Relaxed structures: 4H SiC(10-10) on P63/mmc BaAgSb(10-10)

3 cells of SiC(10-10) on 2 of BaAgSb(10-10), with [1-210] along [0001]; the film is strained by −0.1% and −3.7% in the plane and +0.6% along its normal. The learned potential PET-MAD placed the film on the substrate, for up to three pairs of terminations. DFT then relaxed up to 6 Å on each side of the interface, with the rest of the substrate held and the rest of the film rigid, and the same atoms of each slab alone.

The interface (24 Ag, 24 Ba, 84 C, 24 Sb and 84 Si atoms), relaxed in r2SCAN+rVV10:
240
Lattice="0 9.2083 0 -9.6881 0 0 0 0 60.48" pbc="T T F"
Ag -7.264 6.901 7.883
Ag -2.42 6.901 7.883
Sb -9.686 6.899 8.945
Sb -4.842 6.899 8.945
Ba -7.265 4.609 10.434
Ba -2.421 4.609 10.434
Ba -7.262 9.203 10.432
Ba -2.418 9.203 10.432
Sb -9.685 2.301 11.684
Sb -4.841 2.301 11.684
Ag -4.843 6.907 11.747
Ag 0.001 6.907 11.747
Sb -7.266 6.906 13.147
Sb -2.422 6.906 13.147
Ag -7.261 2.301 13.168
Ag -2.417 2.301 13.168
Ba -4.844 0 14.551
Ba 0 0 14.551
Ba -4.844 4.604 14.551
Ba 0 4.604 14.551
Sb -7.266 2.302 15.95
Sb -2.422 2.302 15.95
Ag -7.266 6.906 15.95
Ag -2.422 6.906 15.95
Ag -4.844 2.302 17.348
Ag 0 2.302 17.348
Sb -4.844 6.906 17.348
Sb 0 6.906 17.348
Ba -7.266 0 18.746
Ba -2.422 0 18.746
Ba -7.266 4.604 18.746
Ba -2.422 4.604 18.746
Sb -4.844 2.302 20.145
Sb 0 2.302 20.145
Ag -4.844 6.906 20.145
Ag 0 6.906 20.145
Ag -7.266 2.302 21.543
Ag -2.422 2.302 21.543
Sb -7.266 6.906 21.543
Sb -2.422 6.906 21.543
Ba -4.844 0 22.941
Ba 0 0 22.941
Ba -4.844 4.604 22.941
Ba 0 4.604 22.941
Sb -7.266 2.302 24.34
Sb -2.422 2.302 24.34
Ag -7.266 6.906 24.34
Ag -2.422 6.906 24.34
Ag -4.844 2.302 25.738
Ag 0 2.302 25.738
Sb -4.844 6.906 25.738
Sb 0 6.906 25.738
Ba -7.266 0 27.136
Ba -2.422 0 27.136
Ba -7.266 4.604 27.136
Ba -2.422 4.604 27.136
Sb -9.566 2.296 28.522
Sb -4.932 2.295 28.504
Ag -4.832 6.898 28.524
Ag -9.597 6.988 28.556
Ag -2.406 2.303 29.441
Sb -2.364 6.875 29.929
Ag -7.274 2.185 30.11
Sb -7.174 6.928 30.079
Ba -9.658 4.735 31.201
Ba -4.616 4.614 31.275
Ba -4.63 9.11 31.252
Sb -2.194 2.169 32.027
Ba -0.065 8.667 31.97
Sb -6.564 2.234 32.877
Ag -9.507 2.384 33.11
Ag -3.86 2.263 34.054
C -9.55 0.744 34.92
C -9.573 6.889 34.87
Si -7.768 0.813 34.977
Si -7.771 3.736 34.982
C -9.546 3.8 34.958
Si -7.841 6.875 35.059
C -7.007 5.329 35.612
Si -0.592 5.333 35.61
C -7.015 8.426 35.623
Si -0.577 8.435 35.646
Si -0.552 2.268 35.739
C -2.406 2.273 35.838
C -2.431 5.339 35.846
C -7.129 2.273 35.921
Si -5.166 5.332 35.936
C -2.418 8.42 35.851
Si -5.301 2.275 35.964
Si -5.183 8.425 35.951
Si -2.907 0.741 36.718
Si -2.907 3.806 36.716
Si -2.893 6.881 36.701
C -4.749 0.743 36.819
C -4.749 3.805 36.819
C -4.737 6.879 36.787
C -9.632 5.346 37.516
C -9.627 8.414 37.529
C -9.649 2.271 37.588
Si -7.81 2.274 37.645
Si -7.789 5.332 37.571
Si -7.785 8.424 37.578
C -7.193 0.729 38.505
C -2.343 0.737 38.524
Si -0.507 0.735 38.483
C -7.196 3.82 38.503
C -2.342 3.812 38.521
Si -0.506 3.815 38.476
C -7.189 6.877 38.458
C -2.333 6.879 38.516
Si -0.494 6.877 38.464
Si -5.354 0.735 38.565
Si -5.355 3.814 38.562
Si -5.35 6.878 38.55
C -4.773 2.275 39.425
Si -2.915 2.275 39.405
C -4.772 5.349 39.424
Si -2.915 5.346 39.402
C -4.772 8.407 39.424
Si -2.915 8.41 39.403
C -9.626 0.74 40.288
Si -7.779 0.739 40.29
C -9.626 3.809 40.288
Si -7.779 3.809 40.29
C -9.626 6.879 40.288
Si -7.779 6.878 40.29
C -7.196 2.274 41.186
Si -5.354 2.274 41.188
C -2.351 2.275 41.186
Si -0.509 2.274 41.185
C -7.196 5.344 41.186
Si -5.354 5.343 41.188
C -2.351 5.345 41.186
Si -0.509 5.344 41.185
C -7.196 8.413 41.186
Si -5.354 8.413 41.188
C -2.351 8.414 41.186
Si -0.509 8.413 41.185
C -4.783 0.74 42.085
Si -2.935 0.74 42.083
C -4.783 3.81 42.085
Si -2.935 3.81 42.083
C -4.783 6.879 42.085
Si -2.935 6.879 42.083
C -9.626 2.275 42.967
Si -7.779 2.274 42.969
C -9.626 5.344 42.967
Si -7.779 5.343 42.969
C -9.626 8.414 42.967
Si -7.779 8.413 42.969
C -7.196 0.74 43.865
Si -5.354 0.739 43.867
C -2.351 0.74 43.865
Si -0.509 0.739 43.864
C -7.196 3.809 43.865
Si -5.354 3.809 43.867
C -2.351 3.81 43.865
Si -0.509 3.809 43.864
C -7.196 6.878 43.865
Si -5.354 6.878 43.867
C -2.351 6.879 43.865
Si -0.509 6.878 43.864
C -4.783 2.275 44.764
Si -2.935 2.275 44.762
C -4.783 5.344 44.764
Si -2.935 5.345 44.762
C -4.783 8.414 44.764
Si -2.935 8.414 44.762
C -9.626 0.74 45.646
Si -7.779 0.739 45.648
C -9.626 3.809 45.646
Si -7.779 3.809 45.648
C -9.626 6.879 45.646
Si -7.779 6.878 45.648
C -7.196 2.274 46.544
Si -5.354 2.274 46.546
C -2.351 2.275 46.544
Si -0.509 2.274 46.543
C -7.196 5.344 46.544
Si -5.354 5.343 46.546
C -2.351 5.345 46.544
Si -0.509 5.344 46.543
C -7.196 8.413 46.544
Si -5.354 8.413 46.546
C -2.351 8.414 46.544
Si -0.509 8.413 46.543
C -4.783 0.74 47.442
Si -2.935 0.74 47.441
C -4.783 3.81 47.442
Si -2.935 3.81 47.441
C -4.783 6.879 47.442
Si -2.935 6.879 47.441
C -9.62 2.275 48.305
Si -7.753 2.275 48.325
C -9.62 5.344 48.305
Si -7.753 5.344 48.325
C -9.62 8.414 48.305
Si -7.753 8.414 48.325
C -7.184 0.74 49.188
Si -0.503 0.74 49.168
C -7.184 3.809 49.188
Si -0.503 3.81 49.168
C -7.184 6.879 49.188
Si -0.503 6.879 49.168
Si -5.342 0.74 49.262
C -2.344 0.741 49.256
Si -5.342 3.81 49.262
C -2.344 3.81 49.256
Si -5.342 6.879 49.262
C -2.344 6.88 49.256
Si -2.968 2.276 50.133
Si -2.968 5.345 50.133
Si -2.968 8.415 50.133
C -4.791 2.275 50.173
C -4.791 5.344 50.173
C -4.791 8.414 50.173
C -9.588 0.741 50.912
C -9.588 3.811 50.912
C -9.588 6.88 50.912
Si -7.724 0.743 51.011
Si -7.724 3.812 51.011
Si -7.724 6.882 51.011
Si -0.313 2.275 51.785
Si -0.313 5.345 51.785
Si -0.313 8.414 51.785
C -7.285 2.278 51.856
C -7.285 5.347 51.856
C -7.285 8.416 51.856
Si -5.492 2.277 52.131
C -2.159 2.274 52.084
Si -5.492 5.347 52.131
C -2.159 5.344 52.084
Si -5.492 8.416 52.131
C -2.159 8.413 52.084
Si -3.014 0.74 52.63
Si -3.014 3.81 52.63
Si -3.014 6.879 52.63
C -4.723 0.742 52.736
C -4.723 3.812 52.736
C -4.723 6.881 52.736

The strained slab of 4H SiC(10-10) alone (84 C and 84 Si atoms), relaxed in r2SCAN+rVV10:
168
Lattice="0 9.2083 0 -9.6881 0 0 0 0 32" pbc="T T F"
C -9.399 0.727 7.128
C -9.399 3.796 7.128
C -9.398 6.866 7.128
Si -7.684 0.727 7.208
Si -7.684 3.796 7.208
Si -7.683 6.866 7.209
C -6.828 2.262 7.767
Si -0.456 2.262 7.779
C -6.828 5.331 7.767
Si -0.456 5.331 7.779
C -6.828 8.401 7.767
Si -0.456 8.4 7.779
C -2.297 2.262 8.003
C -2.298 5.331 8.003
C -2.298 8.401 8.003
Si -4.981 2.262 8.085
Si -4.981 5.332 8.085
Si -4.981 8.401 8.085
Si -2.74 0.727 8.867
Si -2.74 3.797 8.867
Si -2.739 6.866 8.867
C -4.581 0.727 8.951
C -4.581 3.797 8.951
C -4.581 6.866 8.951
C -9.476 2.262 9.677
Si -7.633 2.262 9.706
C -9.475 5.332 9.676
Si -7.633 5.331 9.706
C -9.475 8.401 9.676
Si -7.633 8.401 9.706
C -7.032 0.727 10.606
Si -0.336 0.727 10.608
C -7.032 3.797 10.606
Si -0.336 3.797 10.608
C -7.032 6.866 10.606
Si -0.336 6.866 10.608
Si -5.196 0.727 10.697
C -2.175 0.728 10.669
Si -5.195 3.797 10.697
C -2.175 3.797 10.669
Si -5.195 6.866 10.697
C -2.175 6.866 10.669
Si -2.751 2.262 11.543
Si -2.751 5.332 11.543
Si -2.751 8.401 11.543
C -4.612 2.262 11.559
C -4.612 5.331 11.559
C -4.612 8.401 11.559
C -9.463 0.728 12.423
Si -7.615 0.727 12.425
C -9.463 3.797 12.423
Si -7.615 3.796 12.425
C -9.463 6.867 12.423
Si -7.615 6.866 12.425
C -7.032 2.262 13.321
Si -5.19 2.261 13.323
C -2.188 2.263 13.321
Si -0.346 2.262 13.32
C -7.032 5.331 13.321
Si -5.19 5.331 13.323
C -2.188 5.332 13.321
Si -0.346 5.331 13.32
C -7.032 8.401 13.321
Si -5.19 8.4 13.323
C -2.188 8.402 13.321
Si -0.346 8.401 13.32
C -4.62 0.728 14.219
Si -2.772 0.728 14.218
C -4.62 3.797 14.219
Si -2.772 3.797 14.218
C -4.62 6.867 14.219
Si -2.772 6.867 14.218
C -9.463 2.262 15.101
Si -7.615 2.261 15.103
C -9.463 5.332 15.101
Si -7.615 5.331 15.103
C -9.463 8.401 15.101
Si -7.615 8.4 15.103
C -7.032 0.727 16
Si -5.19 0.727 16.002
C -2.188 0.728 16
Si -0.346 0.727 15.998
C -7.032 3.797 16
Si -5.19 3.796 16.002
C -2.188 3.797 16
Si -0.346 3.796 15.998
C -7.032 6.866 16
Si -5.19 6.866 16.002
C -2.188 6.867 16
Si -0.346 6.866 15.998
C -4.62 2.263 16.898
Si -2.772 2.263 16.896
C -4.62 5.332 16.898
Si -2.772 5.332 16.896
C -4.62 8.401 16.898
Si -2.772 8.402 16.896
C -9.463 0.728 17.78
Si -7.615 0.727 17.782
C -9.463 3.797 17.78
Si -7.615 3.796 17.782
C -9.463 6.867 17.78
Si -7.615 6.866 17.782
C -7.032 2.262 18.678
Si -5.19 2.261 18.68
C -2.188 2.263 18.678
Si -0.346 2.262 18.677
C -7.032 5.331 18.678
Si -5.19 5.331 18.68
C -2.188 5.332 18.678
Si -0.346 5.331 18.677
C -7.032 8.401 18.678
Si -5.19 8.4 18.68
C -2.188 8.402 18.678
Si -0.346 8.401 18.677
C -4.62 0.728 19.577
Si -2.772 0.728 19.575
C -4.62 3.797 19.577
Si -2.772 3.797 19.575
C -4.62 6.867 19.577
Si -2.772 6.867 19.575
C -9.456 2.263 20.44
C -9.456 5.332 20.44
C -9.456 8.401 20.44
Si -7.59 2.263 20.46
Si -7.59 5.332 20.46
Si -7.59 8.401 20.46
C -7.021 0.728 21.323
Si -0.34 0.728 21.303
C -7.021 3.797 21.323
Si -0.34 3.797 21.303
C -7.021 6.867 21.323
Si -0.34 6.867 21.303
Si -5.178 0.728 21.397
C -2.181 0.728 21.391
Si -5.178 3.797 21.397
C -2.181 3.798 21.391
Si -5.178 6.867 21.397
C -2.181 6.867 21.391
C -4.628 2.262 22.308
Si -2.805 2.264 22.268
C -4.628 5.332 22.308
Si -2.805 5.333 22.268
C -4.628 8.401 22.308
Si -2.805 8.402 22.268
C -9.425 0.729 23.046
C -9.425 3.798 23.046
C -9.425 6.868 23.046
Si -7.561 0.73 23.145
Si -7.561 3.8 23.145
Si -7.561 6.869 23.145
Si -0.15 2.263 23.92
Si -0.15 5.332 23.92
Si -0.15 8.402 23.92
C -7.122 2.265 23.991
C -7.122 5.335 23.991
C -7.122 8.404 23.991
C -1.996 2.262 24.218
C -1.996 5.331 24.218
C -1.996 8.401 24.218
Si -5.329 2.265 24.266
Si -5.329 5.334 24.266
Si -5.329 8.404 24.266
Si -2.851 0.728 24.764
Si -2.851 3.798 24.764
Si -2.851 6.867 24.764
C -4.56 0.73 24.871
C -4.56 3.799 24.871
C -4.56 6.869 24.871
